Relaxed surfaces of Ti4ZnGe7 (I-4m2)

Miller indices refer to the conventional cell with roughly a = 3.6 Å, c = 28.1 Å. A slab's termination, or an adsorbate's site, needn't be the most stable one. Unless it was free, the lattice is the bulk crystal's, which may come from another functional.

A (001) slab (7 Ge, 4 Ti and 1 Zn atoms), relaxed in LDA with the first 4 atoms held:
12
Lattice="3.6026 0 0 0 3.6026 0 0 0 26.5287" pbc="T T F"
Ge 1.801 0 12.202
Ge 0 1.801 12.202
Ti 1.801 1.801 14.229
Ge 0 0 14.896
Ge 1.801 0 7.419
Ti 0 1.801 7.54
Ge 1.801 1.801 9.472
Ti 0 0 10.175
Ge 1.801 0 16.761
Ti 0 1.801 17.057
Zn 1.801 1.801 19.135
Ge 0 0 19.15

A (001) slab (7 Ge, 4 Ti and 1 Zn atoms), relaxed in LDA with the first 4 atoms held:
12
Lattice="3.6026 0 0 0 3.6026 0 0 0 26.8171" pbc="T T F"
Ti 0 0 12.07
Ge 1.801 1.801 12.737
Ge 0 1.801 14.572
Ti 1.801 0 14.896
Ge 0 0 7.45
Ti 1.801 1.801 8.013
Ge 1.801 0 10.047
Ge 0 1.801 10.043
Zn 0 0 17.034
Ge 1.801 1.801 17.048
Ti 0 1.801 19.14
Ge 1.801 0 19.487

A (116) slab (35 Ge, 20 Ti and 5 Zn atoms), relaxed in LDA:
60
Lattice="5.0949 0 0 0 15.9085 0 0 0 23.9905" pbc="T T F"
Ge 5.001 0.249 7.231
Ge 3.764 3.172 7.33
Ge 1.333 8.272 7.297
Ge 1.227 3.156 7.362
Ge 1.256 14.059 7.446
Ge 5.075 6.057 7.511
Zn 0.175 10.937 7.493
Ge 2.769 11.039 7.489
Ti 3.833 13.649 7.616
Ti 2.501 5.602 7.651
Ti 3.846 8.487 7.719
Ti 2.48 0.63 7.767
Ti 1.295 12.288 9.568
Ge 2.531 14.758 9.633
Ge 1.235 1.896 9.689
Ge 3.8 1.893 9.68
Ti 5.043 4.272 9.685
Ge 3.848 6.912 9.692
Zn 2.528 9.776 9.706
Ti 1.274 7.282 9.84
Ge 5.091 9.738 9.759
Ge 3.829 12.482 9.805
Ti 0.011 15.344 9.863
Ge 2.502 4.727 9.981
Ge 5.072 13.559 11.807
Ti 2.517 3.005 11.877
Ti 3.829 11.033 11.888
Ge 1.218 0.612 11.995
Ge 3.766 0.612 11.995
Ge 1.28 5.8 11.982
Zn 0.078 8.566 11.995
Ge 2.631 8.566 11.995
Ge 1.28 11.332 12.008
Ti 3.829 6.099 12.102
Ti 2.517 14.127 12.113
Ge 5.072 3.573 12.184
Ge 2.502 12.405 14.01
Ti 0.011 1.788 14.127
Ge 3.829 4.65 14.185
Ge 5.091 7.394 14.232
Ti 1.274 9.85 14.15
Zn 2.528 7.356 14.284
Ge 3.848 10.22 14.299
Ti 5.043 12.86 14.306
Ge 1.235 15.236 14.302
Ge 3.8 15.238 14.31
Ge 2.531 2.373 14.357
Ti 1.295 4.843 14.423
Ti 2.48 0.593 16.224
Ti 3.846 8.645 16.272
Ti 2.501 11.53 16.34
Ti 3.833 3.482 16.374
Ge 1.256 3.072 16.545
Ge 2.769 6.093 16.501
Zn 0.175 6.195 16.498
Ge 5.075 11.075 16.48
Ge 1.227 13.976 16.629
Ge 1.333 8.86 16.694
Ge 3.764 13.96 16.661
Ge 5.001 0.974 16.759

A (114) slab (35 Ge, 20 Ti and 5 Zn atoms), relaxed in LDA with the first 21 atoms held:
60
Lattice="5.0949 0 0 2.5474 14.8537 0 0 0 26.3075" pbc="T T F"
Ti 5.095 2.902 11.084
Ti 3.821 14.664 11.311
Ge 3.821 0.114 11.422
Ge 2.547 12.232 11.779
Zn 5.095 12.232 11.779
Ge 6.369 9.497 12.136
Ti 3.821 9.8 12.247
Ti 2.547 6.709 12.474
Ge 5.095 7.336 12.703
Ge 1.274 4.369 12.975
Ge 3.821 4.369 12.975
Ge 5.095 1.402 13.248
Ti 2.547 2.028 13.477
Ti 6.369 13.791 13.704
Ge 3.821 14.094 13.815
Zn 2.547 11.359 14.172
Ge 5.095 11.359 14.172
Ge 3.821 8.623 14.529
Ti 6.369 8.927 14.64
Ti 5.095 5.836 14.867
Ge 2.547 6.462 15.096
Ge 6.508 11.126 7.248
Ti 3.946 11.372 7.608
Ge 5.164 8.994 7.737
Ti 2.598 8.591 7.943
Ge 1.285 6.147 8.015
Ge 3.821 6.14 7.966
Ge 5.01 3.233 8.341
Ti 2.487 3.704 8.796
Ge 1.231 1.15 8.874
Ge 5.087 13.259 9.038
Ti 3.792 0.853 9.077
Zn 2.527 13.12 9.285
Ge 3.896 10.284 9.798
Ti 6.418 10.597 9.863
Ti 5.093 7.621 10.127
Ge 2.559 8.119 10.362
Ge 1.26 5.273 10.502
Ge 3.82 5.268 10.492
Ge 2.504 2.273 10.917
Ge 1.244 3.456 15.468
Ge 3.806 3.453 15.453
Ge 2.504 0.616 15.616
Ti 5.046 1.091 15.824
Ti 3.779 12.971 16.108
Ge 6.36 13.325 16.203
Ge 2.488 10.504 16.513
Zn 5.023 10.534 16.495
Ti 3.877 8.027 17.035
Ti 2.512 5.001 17.167
Ge 1.331 7.589 17.225
Ge 5.029 5.524 17.598
Ge 1.222 2.543 17.945
Ti 2.469 0.062 18.042
Ge 3.761 2.55 17.975
Ge 2.489 14.492 18.252
Ti 6.359 12.035 18.37
Ge 5.139 9.66 18.756
Ge 3.848 12.344 18.772
Zn 2.614 9.681 18.887

A (118) slab (35 Ge, 20 Ti and 5 Zn atoms), relaxed in LDA with the first 21 atoms held:
60
Lattice="5.0949 0 0 2.5474 17.2773 0 0 0 24.7621" pbc="T T F"
Ti 5.095 2.763 10.603
Ge 2.547 3.302 10.996
Ge 3.821 5.535 11.05
Ti 1.274 5.796 11.24
Zn 2.547 8.263 11.464
Ge 5.095 8.263 11.464
Ti 6.369 10.729 11.688
Ge 3.821 10.99 11.879
Ge 2.547 13.224 11.933
Ti 5.095 13.762 12.326
Ge 3.821 16.15 12.493
Ge 6.369 16.15 12.493
Ti 2.547 1.261 12.66
Ge 5.095 1.799 13.053
Ge 1.274 4.033 13.107
Ti 3.821 4.294 13.298
Ge 2.547 6.76 13.522
Zn 5.095 6.76 13.522
Ti 3.821 9.227 13.746
Ge 6.369 9.488 13.936
Ge 5.095 11.722 13.99
Ge 4.966 11.872 7.18
Zn 2.456 11.492 7.451
Ge 3.846 14.3 7.612
Ge 2.5 16.462 7.737
Ti 6.408 13.994 7.825
Ge 1.269 1.976 8.207
Ge 3.803 1.985 8.174
Ti 5.07 16.696 8.307
Ti 2.501 4.402 8.791
Ge 5.069 4.869 8.788
Ge 1.324 7.059 8.818
Zn 5.17 9.852 9.241
Ti 3.85 7.263 9.276
Ge 2.628 9.658 9.265
Ti 3.876 12.341 9.697
Ge 6.402 12.437 9.797
Ge 5.12 14.729 9.953
Ti 2.608 15.272 10.233
Ge 1.283 0.441 10.366
Ge 3.839 0.441 10.366
Ti 2.536 12.184 14.31
Ge 3.843 14.54 14.612
Ge 6.41 14.551 14.598
Ti 2.645 17.006 14.752
Ge 2.635 0.319 14.984
Ti 1.282 2.695 15.315
Ge 3.838 2.929 15.517
Ge 5.305 5.268 15.623
Zn 2.683 5.291 15.658
Ti 1.304 7.75 15.713
Ge 3.883 7.927 16.153
Ge 2.542 10.13 16.213
Ti 5.071 10.594 16.187
Ti 5.128 15.562 16.641
Ge 3.828 12.976 16.743
Ge 6.371 12.997 16.784
Ti 3.962 0.915 17.046
Ge 1.383 0.699 17.22
Ge 2.582 15.819 17.268

A (112) slab (35 Ge, 20 Ti and 5 Zn atoms), relaxed in LDA with the first 20 atoms held:
60
Lattice="5.0949 0 0 0 14.1833 0 0 0 26.4608" pbc="T T F"
Ge 1.274 5.719 11.593
Ge 3.821 5.719 11.593
Ge 0 12.811 11.593
Zn 2.547 12.811 11.593
Ge 0 2.841 12.362
Ge 3.821 10.174 12.406
Ti 2.547 3.496 12.482
Ti 1.274 10.492 12.464
Ti 3.821 0.488 13.227
Ti 0 7.484 13.21
Ge 1.274 0.806 13.285
Ge 2.547 8.14 13.33
Ge 1.274 5.261 14.099
Ge 3.821 5.261 14.099
Zn 0 12.353 14.099
Ge 2.547 12.353 14.099
Ge 2.547 2.383 14.868
Ge 1.274 9.717 14.912
Ti 0 3.039 14.988
Ti 3.821 10.035 14.97
Ge 5.034 3.849 7.289
Ge 3.938 10.993 7.316
Ti 1.374 11.256 7.635
Ti 2.494 4.206 7.71
Ge 1.211 1.834 8.126
Ge 2.594 8.953 8.134
Ti 3.784 1.574 8.396
Ti 0.006 8.55 8.439
Ge 2.531 13.354 8.688
Ge 1.28 6.23 8.794
Ge 3.841 6.193 8.904
Zn 5.064 13.256 8.982
Ge 2.548 3.289 9.991
Ti 0.036 3.903 10.019
Ge 1.337 10.543 9.972
Ti 3.856 10.866 9.979
Ti 1.236 0.974 10.717
Ti 2.544 7.955 10.732
Ge 3.786 1.148 10.816
Ge 0.008 8.524 10.902
Ti 1.271 0.068 15.741
Ti 2.563 7.051 15.718
Ge 3.855 0.462 15.803
Ge 5.085 7.741 15.824
Zn 2.499 11.933 16.533
Ge 5.053 11.897 16.548
Ge 1.268 4.802 16.595
Ge 3.805 4.784 16.649
Ti 2.47 2.548 17.482
Ti 1.346 9.554 17.497
Ge 5.02 1.985 17.729
Ge 3.9 9.156 17.765
Ti 5.085 6.595 18.089
Ti 3.818 13.736 18.131
Ge 2.498 7.157 18.446
Ge 1.315 14.117 18.453
Ge 2.649 11.432 18.905
Zn 0.129 11.559 19.039
Ge 1.232 4.374 19.081
Ge 3.785 4.376 19.15

A (110) slab (35 Ge, 20 Ti and 5 Zn atoms), relaxed in LDA with the first 18 atoms held:
60
Lattice="5.0949 0 0 -2.5474 13.9526 0 0 0 27.4372" pbc="T T F"
Ti 3.821 2.124 12.445
Ge 1.274 2.447 12.445
Ge -1.274 6.976 12.445
Ge 1.274 6.976 12.445
Ge 1.274 11.505 12.445
Ti -1.274 11.829 12.445
Zn 0 0 13.719
Ge 2.547 0 13.719
Ge 2.547 4.283 13.719
Ti 0 4.95 13.719
Ti 2.547 9.003 13.719
Ge 0 9.67 13.719
Ti 1.274 2.124 14.992
Ge 3.821 2.447 14.992
Ge -1.274 6.976 14.992
Ge 1.274 6.976 14.992
Ge -1.274 11.505 14.992
Ti 1.274 11.829 14.992
Ge -1.274 6.976 7.352
Ge 1.274 6.976 7.397
Ge 2.525 4.369 8.506
Ge 0.023 9.584 8.506
Zn 0 0 8.701
Ge 2.547 0 8.801
Ti 0.015 4.958 8.773
Ti 2.532 8.994 8.773
Ge 3.903 2.488 9.521
Ge -1.355 11.465 9.521
Ti 1.351 2.161 9.867
Ge -1.274 6.976 9.888
Ge 1.274 6.976 9.921
Ti 1.196 11.792 9.867
Ge 0 0 11.213
Zn 2.547 0 11.234
Ge -0.012 4.224 11.195
Ti 2.562 4.914 11.19
Ti -0.014 9.038 11.19
Ge 2.56 9.729 11.195
Ge 0 4.351 16.181
Ti 2.539 4.937 16.249
Ti 0.008 9.016 16.249
Ge 2.547 9.601 16.181
Ge 0 0 16.367
Zn 2.547 0 16.449
Ti 3.858 2.202 17.511
Ge 1.341 2.551 17.452
Ge 1.206 11.402 17.452
Ti -1.311 11.751 17.511
Ge -1.274 6.976 17.705
Ge 1.274 6.976 17.924
Ti 0.007 4.737 18.617
Ti 2.541 9.215 18.617
Zn 0 0 18.98
Ge 2.598 4.425 18.995
Ge -0.051 9.528 18.995
Ge 2.547 0 19.217
Ti 1.381 2.24 19.883
Ti 1.167 11.713 19.883
Ge 3.948 2.536 20.155
Ge -1.4 11.417 20.155

A (118) slab (70 Ge, 40 Ti and 10 Zn atoms), relaxed in LDA:
120
Lattice="5.0949 0 0 0 34.5547 0 0 0 24.9861" pbc="T T F"
Ge 2.357 0.689 7.111
Zn 4.942 0.248 7.409
Ge 1.272 3.116 7.579
Ge 5.018 5.265 7.742
Ge 2.563 22.491 7.702
Ti 3.83 2.784 7.775
Ge 3.918 20.343 7.75
Ti 1.402 20.103 7.906
Ge 3.777 8.062 8.242
Ge 1.254 25.295 8.229
Ti 2.492 5.494 8.33
Ge 1.232 8.069 8.28
Ge 3.802 25.32 8.273
Ti 0.017 22.737 8.374
Ge 5.066 10.87 8.822
Ti 5.052 27.681 8.842
Ge 2.523 28.073 8.789
Ge 3.861 30.279 8.782
Ti 2.501 10.428 8.895
Ge 1.314 13.075 8.881
Ge 0.029 32.887 9.14
Zn 2.569 33.166 9.131
Zn 0.104 15.668 9.286
Ge 1.286 17.955 9.257
Ti 1.295 30.461 9.254
Ti 3.828 13.218 9.354
Ge 2.738 15.679 9.38
Ti 1.312 1.112 9.626
Ti 3.829 18.311 9.573
Ge 3.84 1.232 9.74
Ge 2.539 3.496 9.93
Ge 0.087 20.655 9.983
Ti 0.022 4.034 10.222
Ti 2.641 21.33 10.197
Ge 1.245 6.49 10.399
Ge 3.808 6.482 10.4
Ge 3.819 23.75 10.401
Ge 1.294 23.752 10.421
Ti 5.037 8.837 10.74
Ti 2.528 26.09 10.791
Ge 5.081 26.502 11.021
Ge 2.492 9.261 11.102
Ge 3.848 11.437 11.133
Ge 1.317 28.707 11.083
Ti 3.843 29.022 11.204
Ti 1.276 11.788 11.272
Ge 2.6 31.525 11.291
Zn 0.027 31.549 11.38
Ge 0.032 14.258 11.479
Zn 2.56 14.255 11.532
Ti 3.832 33.998 11.536
Ti 1.29 16.754 11.59
Ge 2.437 19.213 11.734
Ge 1.273 34.219 11.734
Ge 3.842 17.064 11.839
Ge 5.084 1.959 11.887
Ti 2.522 2.493 12.295
Ti 5.002 19.744 12.324
Ge 1.219 4.883 12.493
Ge 3.766 4.883 12.493
Ge 1.214 22.16 12.493
Ge 3.761 22.16 12.493
Ti 2.522 7.272 12.691
Ti 5.002 24.576 12.662
Ge 5.084 7.806 13.099
Ge 3.842 27.256 13.147
Ge 1.273 10.101 13.252
Ge 2.437 25.107 13.252
Ti 1.29 27.566 13.396
Ti 3.832 10.322 13.45
Ge 0.032 30.062 13.507
Zn 2.56 30.065 13.454
Zn 0.027 12.77 13.606
Ge 2.6 12.795 13.695
Ti 1.276 32.532 13.714
Ti 3.843 15.298 13.782
Ge 2.492 0.504 13.884
Ge 1.317 15.613 13.903
Ge 3.848 32.883 13.853
Ge 5.081 17.818 13.965
Ti 5.037 0.929 14.246
Ti 2.528 18.23 14.195
Ge 1.245 3.275 14.587
Ge 3.808 3.283 14.586
Ge 1.294 20.568 14.565
Ge 3.819 20.57 14.585
Ti 0.022 5.732 14.764
Ti 2.641 22.99 14.789
Ge 0.087 23.665 15.003
Ge 2.539 6.269 15.056
Ge 3.84 8.534 15.246
Ti 1.312 8.653 15.361
Ti 3.829 26.009 15.413
Ge 2.738 28.641 15.606
Ti 3.828 31.102 15.632
Ti 1.295 13.859 15.732
Ge 1.286 26.364 15.729
Zn 0.104 28.652 15.7
Ge 0.029 11.433 15.846
Zn 2.569 11.154 15.855
Ti 5.052 16.639 16.144
Ge 1.314 31.245 16.105
Ti 2.501 33.892 16.091
Ge 3.861 14.041 16.204
Ge 2.523 16.247 16.197
Ge 5.066 33.45 16.164
Ti 0.017 21.583 16.613
Ge 1.232 1.696 16.706
Ge 3.777 1.704 16.745
Ti 2.492 4.272 16.657
Ge 3.802 18.999 16.713
Ge 1.254 19.024 16.757
Ti 1.402 24.217 17.08
Ge 5.018 4.5 17.244
Ti 3.83 6.981 17.211
Ge 3.918 23.976 17.236
Ge 2.563 21.829 17.284
Ge 1.272 6.649 17.407
Zn 4.942 9.518 17.577
Ge 2.357 9.077 17.875

A (114) slab (70 Ge, 40 Ti and 10 Zn atoms), relaxed in LDA with the first 44 atoms held:
120
Lattice="5.0949 0 0 0 29.7074 0 0 0 26.6645" pbc="T T F"
Ge 0 3.149 11.212
Ge 2.547 18.003 11.212
Ti 2.547 3.776 11.441
Ti 0 18.629 11.441
Ti 3.821 0.684 11.668
Ti 1.274 15.538 11.668
Ge 1.274 0.988 11.779
Ge 3.821 15.842 11.779
Ge 0 13.106 12.136
Zn 2.547 13.106 12.136
Zn 0 27.96 12.136
Ge 2.547 27.96 12.136
Ge 3.821 10.37 12.493
Ge 1.274 25.224 12.493
Ti 1.274 10.674 12.604
Ti 3.821 25.528 12.604
Ti 0 7.583 12.831
Ti 2.547 22.437 12.831
Ge 2.547 8.209 13.06
Ge 0 23.063 13.06
Ge 1.274 5.242 13.332
Ge 3.821 5.242 13.332
Ge 1.274 20.096 13.332
Ge 3.821 20.096 13.332
Ge 2.547 2.276 13.605
Ge 0 17.129 13.605
Ti 0 2.902 13.834
Ti 2.547 17.755 13.834
Ti 3.821 14.664 14.061
Ti 1.274 29.518 14.061
Ge 3.821 0.114 14.172
Ge 1.274 14.968 14.172
Zn 0 12.232 14.529
Ge 2.547 12.232 14.529
Ge 0 27.086 14.529
Zn 2.547 27.086 14.529
Ge 1.274 9.497 14.886
Ge 3.821 24.35 14.886
Ti 3.821 9.8 14.997
Ti 1.274 24.654 14.997
Ti 2.547 6.709 15.224
Ti 0 21.563 15.224
Ge 0 7.336 15.453
Ge 2.547 22.189 15.453
Zn 0.082 29.616 7.415
Ge 1.306 26.973 7.539
Ge 3.969 11.992 7.605
Ge 2.605 29.654 7.551
Ti 3.817 27.279 7.941
Ti 1.405 12.238 7.961
Ge 2.626 9.861 8.09
Ge 5.037 24.826 8.056
Ge 1.277 7.008 8.33
Ti 0.059 9.459 8.296
Ge 3.761 21.917 8.322
Ti 2.47 24.406 8.266
Ge 3.839 7.021 8.371
Ge 1.219 21.931 8.363
Ge 2.502 4.066 8.709
Ge 5.004 18.975 8.694
Ge 3.891 2.004 9.084
Ti 5.088 4.587 9.14
Ti 2.471 19.47 9.126
Ge 1.238 16.885 9.211
Ti 1.341 1.58 9.269
Ge 2.542 14.132 9.395
Ti 3.804 16.564 9.418
Zn 5.079 13.985 9.637
Zn 2.472 28.78 9.81
Ge 5.033 28.815 9.796
Ge 3.815 25.991 10.105
Ge 1.352 11.154 10.153
Ti 3.872 11.467 10.22
Ti 1.235 26.345 10.202
Ti 2.552 8.496 10.485
Ti 5.044 23.374 10.482
Ge 0.016 8.989 10.718
Ge 2.503 23.848 10.692
Ge 1.236 21.014 10.845
Ge 3.797 21.009 10.841
Ge 1.284 6.146 10.861
Ge 3.817 6.141 10.851
Ge 1.284 4.339 15.804
Ge 3.817 4.344 15.813
Ge 1.236 19.179 15.82
Ge 3.797 19.183 15.824
Ge 0.016 1.495 15.947
Ge 2.503 16.344 15.972
Ti 2.552 1.989 16.18
Ti 5.044 16.818 16.183
Ti 3.872 28.725 16.444
Ti 1.235 13.847 16.462
Ge 1.352 29.038 16.511
Ge 3.815 14.202 16.559
Zn 2.472 11.413 16.854
Ge 5.033 11.377 16.868
Zn 5.079 26.207 17.028
Ti 3.804 23.628 17.247
Ge 2.542 26.06 17.269
Ti 1.341 8.905 17.396
Ti 5.088 5.897 17.524
Ti 2.471 20.722 17.538
Ge 1.238 23.308 17.453
Ge 3.891 8.481 17.58
Ge 2.502 6.419 17.955
Ge 5.004 21.217 17.971
Ge 1.277 3.477 18.335
Ge 3.839 3.464 18.293
Ge 1.219 18.261 18.301
Ge 3.761 18.275 18.343
Ti 0.059 1.026 18.368
Ti 2.47 15.786 18.399
Ge 2.626 0.624 18.574
Ge 5.037 15.366 18.609
Ti 3.817 12.913 18.723
Ti 1.405 27.954 18.703
Ge 2.605 10.538 19.113
Ge 1.306 13.219 19.126
Ge 3.969 28.201 19.06
Zn 0.082 10.576 19.25
